Relaxed point defects in Cu2AlGaS4 (I-4)

Each is one defect in a periodic cell, named by the atoms that it adds and removes. Nearby atoms may have rearranged, and its site needn't be the most stable one. Unless it was free, the lattice is the bulk crystal's, which may come from another functional.

One S vacancy (Al6Cu12Ga6S23, charge +2), loosely relaxed in r2SCAN:
47
Lattice="2.6538 -7.9613 -5.245 2.6538 7.9613 -5.245 7.9613 -2.6538 5.245" pbc="T T T"
Cu 5.297 -2.852 -7.811
Ga 8.324 -0.454 -7.475
Cu 4.93 2.966 -7.51
S 3.995 1.224 -6.569
S 3.841 -3.975 -6.487
S 6.558 -1.403 -6.537
Al 5.767 -4.714 -5.76
Cu 2.698 2.651 -5.317
Al 5.273 5.302 -5.267
Cu 7.925 -2.756 -5.246
Al 5.315 -0.003 -5.222
Al 10.651 0.016 -5.171
S 9.32 -1.366 -3.979
S 6.697 1.269 -3.992
S 4.024 3.952 -3.963
S 11.934 -4.086 -3.895
S 3.989 -1.28 -3.928
S 6.603 -4.034 -3.842
Ga 5.415 2.608 -2.714
Cu 7.999 -5.381 -2.596
Ga 10.59 -2.713 -2.639
Ga 5.276 -2.606 -2.613
Cu 8.008 -0.049 -2.634
Cu 2.637 0.052 -2.634
S 3.994 1.4 -1.362
S 9.274 -9.22 -1.295
S 6.658 -6.671 -1.263
S 3.977 -3.961 -1.291
S 9.227 -3.963 -1.307
S 1.347 -1.294 -1.301
S 6.631 -1.313 -1.314
S 9.294 1.339 -1.336
S 6.666 3.942 -1.324
Cu 10.232 4.996 -0.293
Cu 5.334 -5.287 0.005
Cu 10.565 -5.19 0.048
Al 7.941 -2.623 -0.017
Cu 5.331 0.065 -0.044
Al 7.976 2.612 -0.016
S 3.966 -1.29 1.209
S 9.268 -6.574 1.316
S 6.619 -3.917 1.296
S 9.289 -1.316 1.258
S 6.648 1.332 1.285
Ga 7.93 -5.243 2.62
Cu 5.272 -2.575 2.632
Ga 7.969 -0.024 2.563

One S vacancy (Al6Cu12Ga6S23, charge -2), loosely relaxed in r2SCAN:
47
Lattice="2.6538 -7.9613 -5.245 2.6538 7.9613 -5.245 7.9613 -2.6538 5.245" pbc="T T T"
Cu 5.344 -2.561 -7.93
Ga 7.606 0.331 -7.768
S 3.963 -3.904 -6.676
S 4.118 1.279 -6.626
S 6.624 -1.431 -6.393
Cu 3.126 -7.331 -5.266
Cu 2.739 2.609 -5.308
Al 4.817 -5.51 -5.218
Al 5.304 -0.077 -5.226
Cu 7.963 2.668 -5.211
Cu 7.926 -2.819 -5.123
S 6.418 -4.172 -3.969
S 11.988 -3.886 -4.03
S 4.021 3.998 -3.973
S 9.318 -1.353 -3.93
S 3.944 -1.325 -3.915
S 6.575 1.307 -3.915
Cu 3.354 -5.954 -3.181
Cu 7.909 -5.325 -2.626
Ga 5.275 -2.729 -2.642
Ga 10.664 -2.665 -2.62
Cu 2.614 0.028 -2.603
Cu 7.965 -0.012 -2.622
Ga 5.244 2.638 -2.575
S 9.267 -9.245 -1.342
S 3.932 -4.017 -1.33
S 9.271 -3.96 -1.32
S 6.604 -1.37 -1.318
S 9.295 1.346 -1.305
S 3.877 1.387 -1.263
S 6.648 3.958 -1.307
S 6.736 -6.645 -1.154
S 1.315 -1.288 -1.223
Cu 10.573 -5.369 0.007
Al 2.708 -2.619 0.01
Al 7.952 -2.647 -0.023
Cu 5.227 -0.018 -0.015
Al 8.006 2.696 -0.01
Al 8.024 -7.952 0.061
S 6.634 1.377 1.227
S 6.675 -3.938 1.326
S 9.254 -1.306 1.256
S 9.375 -6.734 1.426
S 3.839 -1.238 1.351
Ga 8.024 -5.299 2.634
Cu 5.23 -2.584 2.582
Ga 7.921 0.064 2.589

One S vacancy (Al6Cu12Ga6S23, charge +1, atomic moments summing to 0.7 μB), loosely relaxed in r2SCAN:
47
Lattice="2.6538 -7.9613 -5.245 2.6538 7.9613 -5.245 7.9613 -2.6538 5.245" pbc="T T T"
Cu 5.279 -2.86 -7.832
Cu 4.927 2.948 -7.521
Ga 8.65 -0.834 -7.181
S 3.981 1.229 -6.551
S 3.825 -3.974 -6.476
S 6.476 -1.397 -6.55
Al 5.844 -4.565 -5.833
Cu 7.891 -2.763 -5.262
Cu 2.691 2.669 -5.31
Al 5.302 -0.036 -5.23
S 9.319 -1.375 -3.968
S 6.689 1.262 -4.013
S 4.037 3.97 -3.978
S 11.917 -4.086 -3.9
S 3.972 -1.268 -3.888
S 6.593 -4.04 -3.824
Ga 5.411 2.594 -2.739
Cu 8.002 -5.382 -2.585
Ga 10.586 -2.705 -2.624
Ga 5.271 -2.618 -2.602
Cu 8.004 -0.05 -2.647
Cu 2.623 0.079 -2.607
S 3.977 1.456 -1.367
S 9.304 -9.221 -1.284
S 6.642 -6.638 -1.279
S 3.97 -3.983 -1.3
S 9.23 -3.961 -1.293
S 1.33 -1.307 -1.316
S 6.636 -1.309 -1.323
S 9.287 1.339 -1.343
S 6.662 3.915 -1.336
Cu 10.244 4.991 -0.279
Cu 5.331 0.108 -0.09
Al 7.948 -7.922 0.023
Cu 5.346 -5.279 0.004
Al 2.655 -2.634 -0.033
Al 7.933 -2.619 -0.016
Al 7.968 2.604 -0.018
Cu 10.566 -5.19 0.07
S 3.941 -1.23 1.113
S 9.251 -6.597 1.311
S 6.609 -3.894 1.309
S 9.283 -1.306 1.254
S 6.647 1.333 1.286
Ga 7.923 -5.246 2.602
Cu 5.224 -2.514 2.612
Ga 7.969 -0.019 2.573

One S vacancy (Al6Cu12Ga6S23, charge -1, atomic moments summing to 0.7 μB), loosely relaxed in r2SCAN:
47
Lattice="2.6538 -7.9613 -5.245 2.6538 7.9613 -5.245 7.9613 -2.6538 5.245" pbc="T T T"
Cu 5.314 -2.598 -7.904
Ga 7.621 0.196 -7.92
S 4.136 1.31 -6.659
S 3.96 -3.936 -6.627
S 6.614 -1.381 -6.456
Cu 2.745 2.612 -5.309
Al 4.889 -5.463 -5.167
Cu 7.924 -2.758 -5.172
Al 5.302 -0.04 -5.235
Cu 7.956 2.655 -5.232
Cu 3.144 -7.412 -5.053
S 6.451 -4.115 -3.984
S 11.998 -3.889 -4.014
S 4.012 3.984 -3.953
S 3.954 -1.315 -3.938
S 9.306 -1.335 -3.947
S 6.571 1.316 -3.91
Cu 3.274 -5.897 -3.073
Cu 7.902 -5.317 -2.636
Ga 5.28 -2.7 -2.644
Ga 10.653 -2.648 -2.637
Cu 2.63 0.023 -2.608
Cu 7.959 -0.007 -2.619
Ga 5.243 2.635 -2.553
S 3.93 -4.037 -1.367
S 9.335 -9.257 -1.268
S 6.641 -6.675 -1.274
S 9.269 -3.951 -1.339
S 6.6 -1.357 -1.311
S 9.299 1.343 -1.305
S 6.651 3.955 -1.294
S 1.336 -1.289 -1.213
S 3.861 1.377 -1.23
Al 7.966 -7.939 0.004
Cu 10.56 -5.335 -0.005
Al 2.695 -2.663 0.003
Al 7.956 -2.643 -0.029
Cu 5.235 -0.01 0.005
Al 8.013 2.69 -0.004
S 6.648 1.371 1.247
S 6.67 -3.947 1.31
S 9.266 -1.315 1.258
S 9.321 -6.71 1.366
S 3.868 -1.286 1.35
Ga 8.008 -5.291 2.643
Cu 5.295 -2.594 2.628
Ga 7.939 0.046 2.59

One Ga vacancy (Al6Cu12Ga5S24, charge -3), relaxed in r2SCAN:
47
Lattice="2.6538 -7.9613 -5.245 2.6538 7.9613 -5.245 7.9613 -2.6538 5.245" pbc="T T T"
Cu 5.374 -2.714 -7.913
Ga 7.949 -0.047 -7.867
Cu 5.291 2.655 -7.836
S 4.002 -4.012 -6.525
S 6.623 -1.338 -6.539
S 3.992 1.285 -6.519
Al 5.364 -5.404 -5.297
Cu 8.021 -2.706 -5.257
Al 10.613 -0.014 -5.252
Cu 2.664 -2.652 -5.24
Al 5.415 0.047 -5.192
Cu 7.915 2.593 -5.229
Cu 2.691 2.728 -5.229
Al 5.209 5.262 -5.188
Cu 2.658 7.948 -5.232
S 4.006 -1.296 -3.962
S 3.99 -6.619 -3.918
S 6.581 -3.991 -3.941
S 11.936 -4.018 -3.922
S 9.327 -1.313 -3.931
S 6.571 1.349 -3.921
S 4.054 3.951 -3.927
Cu 7.906 0.029 -2.691
Cu 7.965 -5.307 -2.648
Ga 10.657 -2.651 -2.63
Ga 5.278 -2.649 -2.622
Cu 2.689 0.062 -2.568
Ga 10.576 2.659 -2.602
Cu 7.922 5.258 -2.557
S 9.292 -9.259 -1.31
S 6.659 -6.675 -1.319
S 9.275 -3.95 -1.308
S 3.954 -3.942 -1.292
S 1.336 -1.339 -1.333
S 6.636 -1.346 -1.298
S 9.25 1.345 -1.311
S 4.003 1.402 -1.329
S 6.611 3.91 -1.325
Al 7.914 2.741 -0.07
Al 7.95 -2.641 -0.005
Cu 5.238 0.053 -0.009
S 9.25 -6.643 1.301
S 6.648 -3.968 1.274
S 3.952 -1.355 1.297
S 9.27 -1.332 1.28
S 6.68 1.343 1.285
Ga 7.986 0.025 2.61

One Ga vacancy (Al6Cu12Ga5S24, charge -2, atomic moments summing to 0.9 μB), relaxed in r2SCAN:
47
Lattice="2.6538 -7.9613 -5.245 2.6538 7.9613 -5.245 7.9613 -2.6538 5.245" pbc="T T T"
Cu 5.38 -2.724 -7.922
Ga 7.949 -0.033 -7.865
Cu 5.298 2.652 -7.841
S 4.004 -4.01 -6.525
S 6.63 -1.34 -6.538
S 3.99 1.292 -6.523
Al 5.365 -5.395 -5.293
Cu 8.033 -2.714 -5.27
Cu 2.667 -2.654 -5.237
Al 5.399 0.041 -5.199
Al 10.612 -0.006 -5.248
Cu 7.911 2.589 -5.235
Cu 2.662 2.716 -5.231
Al 5.242 5.265 -5.199
Cu 2.654 7.954 -5.238
S 4.004 -1.292 -3.958
S 4.031 3.947 -3.959
S 3.994 -6.619 -3.925
S 6.594 -3.991 -3.947
S 11.947 -4.01 -3.915
S 9.312 -1.314 -3.935
S 6.583 1.348 -3.925
Cu 7.915 0.039 -2.684
Cu 7.961 -5.309 -2.645
Ga 10.645 -2.653 -2.623
Ga 5.29 -2.647 -2.635
Cu 2.685 0.072 -2.554
Ga 10.589 2.664 -2.606
Cu 7.906 5.26 -2.56
S 9.282 -9.26 -1.308
S 6.655 -6.666 -1.313
S 9.275 -3.957 -1.305
S 3.965 -3.943 -1.301
S 1.343 -1.337 -1.319
S 6.642 -1.349 -1.296
S 4.009 1.398 -1.332
S 9.252 1.355 -1.303
S 6.617 3.897 -1.326
Al 7.947 -2.657 0.001
Cu 5.24 0.046 -0.021
Al 7.915 2.739 -0.047
S 9.254 -6.643 1.306
S 6.637 -3.972 1.287
S 3.956 -1.345 1.298
S 9.258 -1.342 1.292
S 6.67 1.343 1.286
Ga 7.973 0.028 2.619

One Al vacancy (Al5Cu12Ga6S24, charge -3), loosely relaxed in r2SCAN:
47
Lattice="2.6538 -7.9613 -5.245 2.6538 7.9613 -5.245 7.9613 -2.6538 5.245" pbc="T T T"
Cu 5.298 0.002 -10.46
Cu 5.388 -2.626 -7.845
Ga 7.886 -0.107 -7.819
Cu 5.243 2.617 -7.841
S 3.992 -3.994 -6.552
S 6.575 -1.254 -6.519
S 4.027 1.272 -6.509
Al 5.329 -5.302 -5.256
Cu 7.896 -2.612 -5.318
Cu 2.695 2.608 -5.298
Al 5.32 5.26 -5.251
Cu 2.693 -2.611 -5.178
Al 10.564 0.01 -5.246
Cu 7.935 2.604 -5.161
S 4.025 -6.612 -3.96
S 4.039 -1.277 -3.98
S 9.284 -1.322 -3.969
S 6.578 1.263 -3.977
S 6.598 -3.98 -3.942
S 11.901 -3.986 -3.921
S 4.014 3.975 -3.949
Ga 5.195 -2.595 -2.682
Cu 7.936 0.051 -2.655
Ga 5.415 2.588 -2.702
Cu 7.957 -5.294 -2.628
Ga 10.67 -2.529 -2.56
Cu 2.688 -0.077 -2.641
Ga 10.613 2.636 -2.616
Cu 7.954 5.302 -2.63
S 9.265 -9.256 -1.296
S 6.636 -6.662 -1.332
S 3.983 -3.995 -1.296
S 9.29 -3.955 -1.315
S 1.33 -1.365 -1.279
S 6.656 -1.373 -1.309
S 3.976 1.365 -1.318
S 9.275 1.352 -1.279
S 6.642 3.968 -1.285
Al 7.98 -2.657 -0.023
Cu 5.323 0.005 -0.031
Al 7.975 2.691 -0.006
S 9.247 -6.646 1.28
S 6.678 -3.964 1.296
S 3.969 -1.343 1.264
S 9.269 -1.345 1.31
S 6.67 1.346 1.285
Ga 7.974 0.002 2.622

One Al vacancy (Al5Cu12Ga6S24, charge -2, atomic moments summing to 0.9 μB), loosely relaxed in r2SCAN:
47
Lattice="2.6538 -7.9613 -5.245 2.6538 7.9613 -5.245 7.9613 -2.6538 5.245" pbc="T T T"
Cu 5.302 0.003 -10.461
Cu 5.391 -2.635 -7.857
Cu 5.244 2.633 -7.855
Ga 7.898 -0.089 -7.826
S 3.994 -3.992 -6.545
S 6.58 -1.277 -6.536
S 4.031 1.298 -6.529
Al 5.333 -5.304 -5.256
Cu 7.901 -2.614 -5.313
Al 10.575 0.004 -5.251
Cu 2.694 2.605 -5.298
Cu 2.691 -2.612 -5.171
Cu 7.919 2.606 -5.169
Al 5.322 5.273 -5.248
S 4.024 -6.611 -3.957
S 4.041 -1.271 -3.99
S 9.285 -1.318 -3.96
S 6.574 1.268 -3.981
S 6.597 -3.976 -3.938
S 11.906 -3.989 -3.923
S 4.019 3.967 -3.949
Ga 5.199 -2.585 -2.684
Cu 7.928 0.058 -2.66
Ga 5.407 2.578 -2.682
Cu 7.952 -5.291 -2.626
Ga 10.664 -2.559 -2.56
Cu 2.69 -0.082 -2.646
Ga 10.618 2.647 -2.613
S 9.27 -9.263 -1.298
S 6.636 -6.659 -1.322
S 3.983 -3.986 -1.295
S 9.29 -3.96 -1.308
S 1.332 -1.358 -1.277
S 6.658 -1.368 -1.31
S 9.275 1.344 -1.281
S 3.971 1.353 -1.316
S 6.644 3.973 -1.287
Al 7.977 -2.657 -0.018
Cu 5.319 -0.002 -0.03
Al 7.964 2.683 0.006
S 9.25 -6.644 1.283
S 6.674 -3.972 1.292
S 3.968 -1.34 1.274
S 9.269 -1.346 1.314
S 6.661 1.34 1.29
Cu 5.306 -2.662 2.608
Ga 7.972 0.006 2.628

One interstitial S atom (Al6Cu12Ga6S25, charge -2), loosely relaxed in r2SCAN:
49
Lattice="2.6538 -7.9613 -5.245 2.6538 7.9613 -5.245 7.9613 -2.6538 5.245" pbc="T T T"
Cu 5.285 -0.054 -10.404
Cu 5.335 -2.687 -7.86
S 4.029 1.28 -6.671
S 3.974 -4.008 -6.559
S 6.649 -1.327 -6.55
Cu 2.956 2.975 -5.632
Cu 7.778 2.617 -5.351
Cu 8.044 -2.717 -5.285
Al 5.3 0.006 -5.304
Al 5.266 -5.263 -5.228
Al 5.468 5.234 -5.083
S 11.886 -4.115 -3.952
S 6.562 -3.908 -3.962
S 3.989 -1.288 -4.015
S 9.323 -1.29 -3.993
S 6.565 1.304 -3.984
S 3.978 -6.58 -3.924
S 4.098 3.943 -3.875
S 9.079 -6.476 -3.731
Cu 2.532 -5.171 -2.74
Ga 10.595 -2.705 -2.706
Cu 8.091 0.162 -2.68
Ga 5.298 -7.948 -2.638
Ga 5.278 -2.564 -2.646
Cu 7.798 -5.124 -2.504
Ga 5.363 2.62 -2.537
Cu 7.983 5.202 -2.515
Cu 2.931 -0.19 -2.306
S 9.511 1.697 -1.694
S 3.914 -3.923 -1.41
S 6.589 -1.161 -1.422
S 6.571 -6.641 -1.281
S 9.188 -3.781 -1.305
S 9.263 -9.268 -1.219
S 3.995 1.391 -1.192
S 6.751 3.786 -1.191
S 1.488 -1.431 -0.947
Cu 10.605 -5.197 -0.15
Al 7.966 -7.877 0.007
Al 7.911 -2.34 0.009
Cu 5.33 0.039 0.11
Al 8.083 2.202 0.054
S 8.879 -0.032 0.529
S 6.358 -3.845 0.97
S 9.238 -6.448 1.193
S 4.049 -1.339 1.433
S 8.91 -2.527 1.969
Ga 8.059 -4.685 2.344
Ga 7.9 -0.025 2.578

One interstitial S atom (Al6Cu12Ga6S25, charge -1, atomic moments summing to 0.8 μB), loosely relaxed in r2SCAN:
49
Lattice="2.6538 -7.9613 -5.245 2.6538 7.9613 -5.245 7.9613 -2.6538 5.245" pbc="T T T"
Cu 5.265 -0.047 -10.406
Cu 5.325 -2.676 -7.865
S 4.034 1.28 -6.666
S 3.981 -4.014 -6.572
S 6.647 -1.326 -6.554
Cu 2.939 2.98 -5.628
Cu 8.029 -2.705 -5.283
Al 5.31 0.006 -5.301
Cu 7.805 2.654 -5.323
Al 5.274 -5.271 -5.233
Al 5.465 5.247 -5.107
S 11.879 -4.108 -3.954
S 6.578 -3.928 -3.965
S 3.996 -1.302 -4.019
S 9.307 -1.289 -3.98
S 6.57 1.314 -3.979
S 3.974 -6.58 -3.932
S 4.087 3.97 -3.895
S 9.099 -6.502 -3.758
Cu 2.547 -5.177 -2.724
Ga 10.59 -2.694 -2.702
Ga 5.296 -2.587 -2.66
Cu 8.052 0.14 -2.671
Ga 5.291 -7.936 -2.628
Ga 5.361 2.639 -2.56
Cu 7.823 -5.156 -2.517
Cu 7.971 5.252 -2.527
Cu 2.928 -0.205 -2.32
S 9.465 1.661 -1.654
S 3.929 -3.926 -1.397
S 6.586 -1.205 -1.412
S 6.572 -6.629 -1.275
S 9.209 -3.815 -1.298
S 9.244 -9.248 -1.208
S 4.006 1.392 -1.212
S 6.735 3.822 -1.213
S 1.457 -1.402 -0.987
Cu 10.615 -5.233 -0.135
Al 7.947 -7.87 0.024
Al 7.943 -2.383 -0.007
Al 8.035 2.27 0.039
Cu 5.331 0.032 0.08
S 8.904 -0.114 0.496
S 6.401 -3.852 1.03
S 9.239 -6.451 1.224
S 4.032 -1.32 1.408
S 8.936 -2.42 2.006
Ga 8.066 -4.732 2.386
Ga 7.913 -0.027 2.589

One interstitial Ga atom (Al6Cu12Ga7S24, charge +3), loosely relaxed in r2SCAN:
49
Lattice="2.6538 -7.9613 -5.245 2.6538 7.9613 -5.245 7.9613 -2.6538 5.245" pbc="T T T"
Cu 5.358 -0.087 -10.363
Cu 5.907 -1.883 -8.485
Cu 5.274 2.641 -7.8
S 3.817 -4.125 -6.505
S 6.648 -1.21 -6.506
S 3.903 1.384 -6.476
Al 5.326 -5.352 -5.216
Cu 7.892 -2.637 -5.221
Al 5.259 0.045 -5.221
Al 10.573 0.002 -5.173
Cu 7.969 2.657 -5.232
S 6.611 -4.01 -3.955
S 11.771 -3.997 -3.954
S 3.997 -1.344 -3.974
S 4.092 4.049 -4.01
S 3.99 -6.61 -3.892
S 9.237 -1.319 -3.925
S 6.598 1.348 -3.949
Cu 7.969 -5.333 -2.661
Cu 2.669 -0.043 -2.652
Ga 5.375 -7.883 -2.576
Ga 5.315 -2.66 -2.643
Cu 7.892 0.004 -2.632
Ga 5.297 2.607 -2.589
Cu 7.915 5.279 -2.638
Ga 10.482 -2.566 -2.501
S 6.701 -6.612 -1.262
S 4.003 -3.974 -1.321
S 9.24 -3.995 -1.284
S 1.334 -1.329 -1.301
S 6.617 -1.342 -1.299
S 3.942 1.316 -1.313
S 9.224 1.371 -1.342
S 6.536 4.011 -1.323
S 9.154 -9.446 -1.142
Al 2.777 -2.564 -0.104
Al 7.81 2.652 -0.138
Cu 10.567 -5.308 0.022
Al 7.89 -2.693 -0.031
Cu 5.328 0.04 0.016
Cu 10.45 0.034 0.105
S 9.277 -6.667 1.332
S 6.624 -3.97 1.321
S 3.987 -1.291 1.321
S 6.697 1.299 1.343
S 9.205 -1.413 1.36
Ga 9.621 1.6 1.781
Ga 7.977 -5.285 2.596
Ga 7.746 -0.281 2.734

One interstitial Ga atom (Al6Cu12Ga7S24, charge +1), loosely relaxed in r2SCAN:
49
Lattice="2.6538 -7.9613 -5.245 2.6538 7.9613 -5.245 7.9613 -2.6538 5.245" pbc="T T T"
Cu 4.766 -2.162 -7.307
S 4.068 1.302 -6.63
S 6.658 -1.3 -6.513
S 3.904 -4.063 -6.404
Cu 8.019 -2.68 -5.275
Cu 2.661 -2.535 -5.256
Al 5.363 -5.325 -5.206
Al 5.35 0.045 -5.236
S 4.304 3.813 -4.122
S 4.026 -6.627 -3.954
S 6.652 -3.959 -3.977
S 11.883 -3.831 -3.956
S 4.02 -1.255 -3.96
S 9.29 -1.271 -4.004
S 6.688 1.309 -3.949
Ga 2.014 4.074 -3.809
Cu 2.687 -5.263 -2.683
Ga 5.339 -2.623 -2.678
Ga 5.318 -7.966 -2.645
Cu 7.931 -5.285 -2.63
Ga 10.546 -2.551 -2.637
Cu 2.653 -0.016 -2.604
Cu 7.974 -0.031 -2.644
Ga 5.437 2.598 -2.565
S 4.028 -3.943 -1.381
S 9.297 1.359 -1.416
S 9.262 -9.285 -1.316
S 6.642 -6.646 -1.328
S 9.262 -3.933 -1.347
S 1.333 -1.352 -1.3
S 6.64 -1.32 -1.324
S 3.967 1.361 -1.335
S 6.718 3.939 -1.276
Cu 10.417 -0.3 -0.288
Al 7.903 -2.684 -0.051
Al 2.754 -2.616 -0.087
Al 7.971 -7.931 -0.037
Cu 5.306 -5.302 -0.04
Cu 0.038 0.047 -0.025
Cu 5.286 0.005 -0.029
Al 8.007 2.609 0.043
S 9.296 -6.614 1.249
S 6.628 -3.974 1.271
S 9.225 -1.434 1.302
S 3.981 -1.333 1.294
S 6.573 1.355 1.283
Ga 7.994 -5.281 2.546
Cu 5.307 -2.663 2.604
Ga 7.868 -0.012 2.578

One interstitial Ga atom (Al6Cu12Ga7S24, charge +2, atomic moments summing to 0.8 μB), loosely relaxed in r2SCAN:
49
Lattice="2.6538 -7.9613 -5.245 2.6538 7.9613 -5.245 7.9613 -2.6538 5.245" pbc="T T T"
Cu 4.701 -2.106 -7.227
S 4.035 1.323 -6.601
S 3.92 -4.115 -6.492
S 6.643 -1.278 -6.516
Cu 7.983 -2.651 -5.258
Cu 2.7 -2.572 -5.313
Al 5.379 -5.355 -5.209
Al 5.353 0.062 -5.223
S 4.26 3.857 -4.104
S 4.008 -6.626 -3.962
S 6.648 -3.977 -3.98
S 11.882 -3.895 -3.981
S 4.026 -1.278 -3.98
S 9.297 -1.277 -3.991
S 6.694 1.329 -3.943
Ga 2.018 4.183 -3.707
Ga 5.315 -7.96 -2.661
Cu 2.67 -5.271 -2.673
Ga 5.341 -2.635 -2.678
Cu 7.94 -5.317 -2.648
Ga 10.546 -2.556 -2.618
Cu 2.663 -0.029 -2.635
Cu 7.977 -0.016 -2.634
Ga 5.406 2.58 -2.566
S 4.022 -3.953 -1.379
S 9.271 -3.956 -1.359
S 9.302 1.367 -1.378
S 9.236 -9.331 -1.297
S 6.643 -6.652 -1.336
S 1.337 -1.344 -1.32
S 6.649 -1.332 -1.327
S 3.971 1.327 -1.336
S 6.659 3.978 -1.309
Al 7.921 -2.69 -0.061
Al 2.761 -2.595 -0.115
Cu 10.563 -0.136 -0.096
Al 7.967 -7.932 -0.037
Cu 5.315 -5.297 -0.045
Cu 0.034 0.013 -0.018
Cu 5.309 0.002 -0.023
Al 7.936 2.64 -0.044
S 9.315 -6.617 1.228
S 6.644 -3.977 1.264
S 9.245 -1.417 1.293
S 3.982 -1.333 1.286
S 6.625 1.339 1.278
Ga 8.009 -5.283 2.537
Cu 5.305 -2.678 2.575
Ga 7.828 -0.112 2.571

One interstitial Al atom (Al7Cu12Ga6S24, charge +3), loosely relaxed in r2SCAN:
49
Lattice="2.6538 -7.9613 -5.245 2.6538 7.9613 -5.245 7.9613 -2.6538 5.245" pbc="T T T"
Cu 5.3 -2.673 -7.851
Ga 7.952 -0.012 -7.855
Cu 5.287 2.674 -7.848
S 3.907 -3.953 -6.574
S 6.635 -1.353 -6.559
S 4.001 1.307 -6.538
Al 5.325 -0.02 -5.296
Al 5.049 -5.28 -5.215
Cu 7.964 -2.645 -5.235
Al 10.6 0.017 -5.225
Cu 2.687 2.641 -5.244
Al 7.963 -5.291 -5.122
S 6.514 -4.012 -3.953
S 4.014 -1.314 -3.968
S 9.306 -1.338 -3.953
S 6.668 1.267 -3.996
S 3.97 4.031 -3.976
S 3.935 -6.655 -3.9
S 11.976 -3.963 -3.904
Ga 5.327 2.645 -2.884
Cu 2.595 -0.09 -2.72
Cu 7.968 -5.309 -2.576
Ga 10.621 -2.632 -2.606
Cu 7.991 -0.011 -2.646
Ga 5.199 -2.504 -2.464
S 9.355 1.296 -1.361
S 9.224 -9.321 -1.263
S 6.643 -6.661 -1.313
S 3.968 -3.972 -1.29
S 9.269 -3.942 -1.303
S 1.335 -1.319 -1.304
S 6.684 -1.297 -1.287
S 3.958 1.462 -1.265
S 6.666 3.853 -1.281
Cu 5.33 -5.305 -0.016
Cu 10.569 -5.273 0.023
Al 7.956 -2.662 0.017
Al 2.646 -2.634 -0.033
Cu 5.318 -0.02 0.02
Al 8.236 2.628 -0.01
S 9.281 -6.649 1.294
S 6.646 -3.98 1.298
S 3.945 -1.326 1.291
S 9.283 -1.319 1.299
S 6.756 1.373 1.274
Cu 5.364 -2.572 2.51
Ga 8.003 -5.296 2.591
Ga 8.01 -0.168 2.759
Cu 7.963 -2.656 5.238

One interstitial Al atom (Al7Cu12Ga6S24, charge +2, atomic moments summing to 0.6 μB), relaxed in r2SCAN:
49
Lattice="2.6538 -7.9613 -5.245 2.6538 7.9613 -5.245 7.9613 -2.6538 5.245" pbc="T T T"
Cu 5.316 -0.015 -10.469
Cu 5.289 -2.678 -7.838
Ga 7.956 0.002 -7.842
Cu 5.296 2.681 -7.845
S 6.628 -1.345 -6.557
S 3.997 1.305 -6.553
S 3.936 -3.977 -6.544
Cu 7.974 -2.658 -5.261
Al 5.302 -0.025 -5.289
Cu 2.673 2.639 -5.255
Al 5.105 -5.268 -5.194
Al 7.983 -5.274 -5.156
Al 10.62 -0.003 -5.23
S 3.986 -1.291 -3.959
S 9.303 -1.339 -3.956
S 6.657 1.262 -4.001
S 3.953 4.031 -3.976
S 3.953 -6.646 -3.9
S 6.518 -3.971 -3.908
S 11.957 -3.986 -3.908
Ga 5.319 2.649 -2.886
Cu 2.6 -0.087 -2.684
Cu 7.968 -5.313 -2.567
Ga 10.611 -2.649 -2.613
Cu 7.976 -0.021 -2.637
Ga 5.205 -2.537 -2.509
S 9.33 1.308 -1.352
S 6.701 3.898 -1.381
S 9.25 -9.333 -1.253
S 6.654 -6.664 -1.296
S 3.951 -3.963 -1.262
S 9.271 -3.951 -1.305
S 1.33 -1.328 -1.292
S 6.662 -1.299 -1.273
S 3.939 1.445 -1.312
Cu 5.329 -5.304 -0.009
Cu 10.582 -5.282 0.018
Al 7.97 -2.65 0.007
Al 2.643 -2.631 -0.011
Cu 5.308 0.021 0.014
Al 8.162 2.628 -0.008
S 9.278 -6.647 1.3
S 6.66 -3.972 1.287
S 9.32 -1.361 1.296
S 3.944 -1.301 1.29
S 6.765 1.334 1.316
Cu 5.372 -2.562 2.505
Ga 7.992 -5.295 2.598
Ga 8.015 -0.151 2.706

S in place of one Cu atom (Al6Cu11Ga6S25, charge +1), loosely relaxed in r2SCAN:
48
Lattice="2.6538 -7.9613 -5.245 2.6538 7.9613 -5.245 7.9613 -2.6538 5.245" pbc="T T T"
Cu 5.267 -2.67 -7.905
Ga 7.993 -0.108 -7.779
Cu 5.227 2.665 -7.798
S 3.959 -3.977 -6.555
S 6.585 -1.349 -6.562
S 3.951 1.266 -6.544
Al 5.364 -5.23 -5.335
Cu 7.963 -2.638 -5.253
Al 5.301 -0.007 -5.257
Al 10.519 0.042 -5.165
Cu 7.961 2.633 -5.189
Al 5.354 5.204 -5.203
S 6.64 -3.983 -3.956
S 4.025 -1.369 -4.002
S 4.081 -6.459 -3.863
S 11.827 -4.05 -3.916
S 9.262 -1.323 -3.912
S 6.602 1.286 -3.935
S 3.986 3.958 -3.941
Cu 2.732 -0.02 -2.74
Cu 7.948 -5.32 -2.633
Ga 5.318 -2.666 -2.637
Ga 10.573 -2.716 -2.625
Cu 7.939 -0.007 -2.582
Ga 5.304 2.629 -2.623
Ga 10.574 2.635 -2.578
Cu 7.931 5.325 -2.59
S 1.568 -1.482 -1.421
S 9.137 -9.144 -1.35
S 6.608 -6.638 -1.301
S 4.004 -4.023 -1.306
S 9.225 -3.987 -1.28
S 6.614 -1.362 -1.287
S 3.954 1.324 -1.326
S 9.257 1.333 -1.267
S 6.616 3.949 -1.305
S 0.535 0.534 -0.268
Cu 10.569 -5.326 -0.001
Al 7.937 -2.661 0.008
Cu 5.271 -0.013 -0.025
Cu 10.595 -0.029 0.007
Al 7.914 2.644 0.021
S 9.238 -6.643 1.321
S 6.643 -3.964 1.346
S 9.244 -1.355 1.315
S 3.957 -1.346 1.297
S 6.595 1.313 1.274
Ga 7.959 0.047 2.58
